Relaxed crystal structures

Ni5(TeO3)4Br2 (C2/c), relaxed in r2SCAN+U+rVV10:
{"group": "C2/c", "cell": {"a": 20.033, "b": 5.234, "c": 16.198, "beta": 124.44}, "sites": [["Ni", "4e", 0, 0.2455, 0.25], ["Ni", "8f", 0.0095, 0.2184, 0.6225], ["Ni", "8f", 0.0859, 0.2152, 0.4701], ["Te", "8f", 0.1225, 0.3182, 0.1361], ["Te", "8f", 0.1449, 0.2853, 0.8794], ["Br", "8f", 0.2382, 0.3001, 0.5994], ["O", "8f", 0.0398, 0.1681, 0.1444], ["O", "8f", 0.0631, 0.4958, 0.3687], ["O", "8f", 0.0686, 0.379, 0.5685], ["O", "8f", 0.0753, 0.007, 0.8538], ["O", "8f", 0.0914, 0.1454, 0.017], ["O", "8f", 0.113, 0.3362, 0.7495]]}

Ni(NO3)2·2H2O (P21/c), relaxed in r2SCAN+U+rVV10:
{"group": "P2_1/c", "cell": {"a": 5.606, "b": 5.816, "c": 8.325, "beta": 90.64}, "sites": [["Ni", "2a", 0, 0, 0], ["N", "4e", 0.2499, 0.1533, 0.2984], ["H", "4e", 0.2178, 0.6678, 0.1127], ["H", "4e", 0.4114, 0.7154, 0.512], ["O", "4e", 0.0468, 0.1182, 0.235], ["O", "4e", 0.2429, 0.7571, 0.51], ["O", "4e", 0.2593, 0.2284, 0.9272], ["O", "4e", 0.4323, 0.0774, 0.2406]]}

Co5Te4O11Cl4 (P-1), relaxed in r2SCAN+U+rVV10:
{"group": "P-1", "cell": {"a": 8.17, "b": 10.269, "c": 10.243, "alpha": 110.37, "beta": 97.22, "gamma": 99.21}, "sites": [["Co", "2i", 0.0926, 0.3893, 0.4055], ["Co", "2i", 0.0948, 0.1587, 0.5718], ["Co", "2i", 0.0747, 0.9531, 0.7635], ["Co", "2i", 0.0995, 0.7965, 0.001], ["Co", "2i", 0.1421, 0.5835, 0.1862], ["Te", "2i", 0.2233, 0.5082, 0.7857], ["Te", "2i", 0.2547, 0.1857, 0.126], ["Te", "2i", 0.2813, 0.7237, 0.5472], ["Te", "2i", 0.298, 0.9502, 0.3286], ["Cl", "2i", 0.3091, 0.1041, 0.7143], ["Cl", "2i", 0.3246, 0.455, 0.0698], ["Cl", "2i", 0.3309, 0.3094, 0.4967], ["Cl", "2i", 0.3211, 0.8589, 0.8857], ["O", "2i", 0.0664, 0.2345, 0.2073], ["O", "2i", 0.0685, 0.5809, 0.8991], ["O", "2i", 0.0746, 0.3325, 0.7258], ["O", "2i", 0.0713, 0.7827, 0.5704], ["O", "2i", 0.087, 0.9855, 0.3849], ["O", "2i", 0.1101, 0.1204, 0.9498], ["O", "2i", 0.1367, 0.5495, 0.621], ["O", "2i", 0.2092, 0.7745, 0.1766], ["O", "2i", 0.2108, 0.5641, 0.3761], ["O", "2i", 0.2021, 0.0117, 0.1563], ["O", "2i", 0.35, 0.8451, 0.4496]]}

CuVO(SeO3)2 (P21/c), relaxed in r2SCAN+U+rVV10:
{"group": "P2_1/c", "cell": {"a": 7.852, "b": 8.848, "c": 8.42, "beta": 101.23}, "sites": [["Cu", "4e", 0.1308, 0.1229, 0.482], ["V", "4e", 0.2001, 0.5075, 0.4445], ["Se", "4e", 0.1774, 0.6729, 0.7849], ["Se", "4e", 0.3829, 0.2311, 0.2498], ["O", "4e", 0.0585, 0.5937, 0.611], ["O", "4e", 0.0834, 0.593, 0.933], ["O", "4e", 0.0826, 0.6545, 0.2728], ["O", "4e", 0.2299, 0.1818, 0.0769], ["O", "4e", 0.2767, 0.103, 0.7687], ["O", "4e", 0.3339, 0.1075, 0.3853], ["O", "4e", 0.3644, 0.6124, 0.5177]]}

Ni3(PO4)2·8H2O (C2/m), relaxed in r2SCAN+U+rVV10:
{"group": "C2/m", "cell": {"a": 9.88, "b": 12.878, "c": 4.61, "beta": 104.67}, "sites": [["Ni", "2a", 0, 0, 0], ["Ni", "4g", 0, 0.3871, 0], ["H", "8j", 0.0365, 0.2162, 0.2765], ["H", "8j", 0.1248, 0.0824, 0.6389], ["H", "8j", 0.1287, 0.3018, 0.4839], ["H", "8j", 0.1887, 0.1298, 0.9592], ["P", "4i", 0.3141, 0, 0.3841], ["O", "4i", 0.1557, 0, 0.3818], ["O", "4i", 0.3967, 0, 0.7154], ["O", "8j", 0.0985, 0.1166, 0.8102], ["O", "8j", 0.1031, 0.2727, 0.2798], ["O", "8j", 0.1572, 0.3995, 0.7724]]}
